Relaxed structures: In(101) on Ta2O5(100) (B-type pentoxide structure)

The metal film is strained to fit the substrate, and the learned potential PET-MAD placed it. DFT then relaxed the substrate's upper half and the film's two nearest planes, with the rest of the film rigid.

The strained film alone (24 In atoms), relaxed in r2SCAN+rVV10:
24
Lattice="0 5.5122 0 -9.6915 0 0 0 0 33.6506" pbc="T T F"
In -2.143 1.838 19.392
In -8.596 1.879 19.369
In -5.357 1.851 19.392
In -6.995 4.622 19.403
In -3.759 4.589 19.427
In -0.519 4.631 19.404
In -8.26 2.048 22.371
In -5.027 2.05 22.361
In -1.792 2.057 22.382
In -6.645 4.805 22.399
In -3.412 4.812 22.399
In -0.18 4.808 22.384
In -8.238 0.381 25.178
In -5.007 0.381 25.178
In -1.777 0.381 25.178
In -6.622 3.137 25.178
In -3.392 3.137 25.178
In -0.162 3.137 25.178
In -6.779 1.21 27.878
In -3.549 1.21 27.878
In -0.319 1.21 27.878
In -8.395 3.966 27.878
In -5.164 3.966 27.878
In -1.934 3.966 27.878

The substrate's slab alone (40 O and 16 Ta atoms), relaxed in r2SCAN+rVV10:
56
Lattice="0 5.5122 0 -9.6915 0 0 0 0 33.6506" pbc="T T F"
O -9.545 0.429 5.5
O -4.699 0.429 5.5
O -4.989 3.185 5.5
O -0.143 3.185 5.5
O -7.133 0.17 6.339
O -2.287 0.17 6.339
Ta -5.923 1.677 6.302
Ta -1.078 1.677 6.302
O -7.401 2.927 6.341
O -2.555 2.927 6.341
Ta -8.612 4.433 6.303
Ta -3.766 4.433 6.303
O -5.333 1.773 8.094
O -0.487 1.773 8.094
O -9.205 4.529 8.094
O -4.359 4.529 8.094
O -7.547 0.889 9.439
O -2.701 0.889 9.439
O -6.991 3.645 9.439
O -2.145 3.645 9.439
Ta -6.042 2.117 9.827
Ta -1.196 2.117 9.827
Ta -8.495 4.873 9.827
Ta -3.649 4.873 9.827
O -5.196 0.32 10.637
O -0.35 0.32 10.637
O -9.341 3.076 10.637
O -4.495 3.076 10.637
O -6.918 2.011 11.747
O -2.073 2.011 11.747
O -7.619 4.767 11.747
O -2.773 4.767 11.747
Ta -6.072 0.215 12.556
Ta -1.227 0.215 12.556
Ta -8.465 2.971 12.556
Ta -3.619 2.971 12.556
O -9.414 1.443 12.945
O -4.568 1.443 12.945
O -5.123 4.199 12.945
O -0.277 4.199 12.945
O -6.782 0.555 14.289
O -1.936 0.555 14.289
O -7.755 3.311 14.289
O -2.909 3.311 14.289
O -4.978 2.155 16.042
O -0.132 2.155 16.042
O -9.556 4.912 16.042
O -4.71 4.912 16.042
Ta -6.189 0.65 16.079
Ta -1.344 0.65 16.079
Ta -8.346 3.406 16.079
Ta -3.5 3.406 16.079
O -7.412 1.897 16.882
O -2.566 1.897 16.882
O -7.122 4.653 16.882
O -2.276 4.653 16.882

The strained film alone (24 In atoms), relaxed in r2SCAN+rVV10:
24
Lattice="0 5.5122 0 -9.6915 0 0 0 0 33.6506" pbc="T T F"
In -9.306 1.507 18.918
In -6.075 1.507 18.918
In -2.845 1.507 18.918
In -7.691 4.263 18.918
In -4.46 4.263 18.918
In -1.23 4.263 18.918
In -7.768 2.374 21.719
In -4.537 2.374 21.719
In -1.307 2.374 21.719
In -9.383 5.13 21.719
In -6.152 5.13 21.719
In -2.922 5.13 21.719
In -7.931 0.487 24.55
In -4.701 0.487 24.55
In -1.47 0.487 24.55
In -9.546 3.243 24.55
In -6.316 3.243 24.55
In -3.086 3.243 24.55
In -6.473 1.317 27.249
In -3.242 1.317 27.249
In -0.012 1.317 27.249
In -8.088 4.073 27.249
In -4.858 4.073 27.249
In -1.627 4.073 27.249
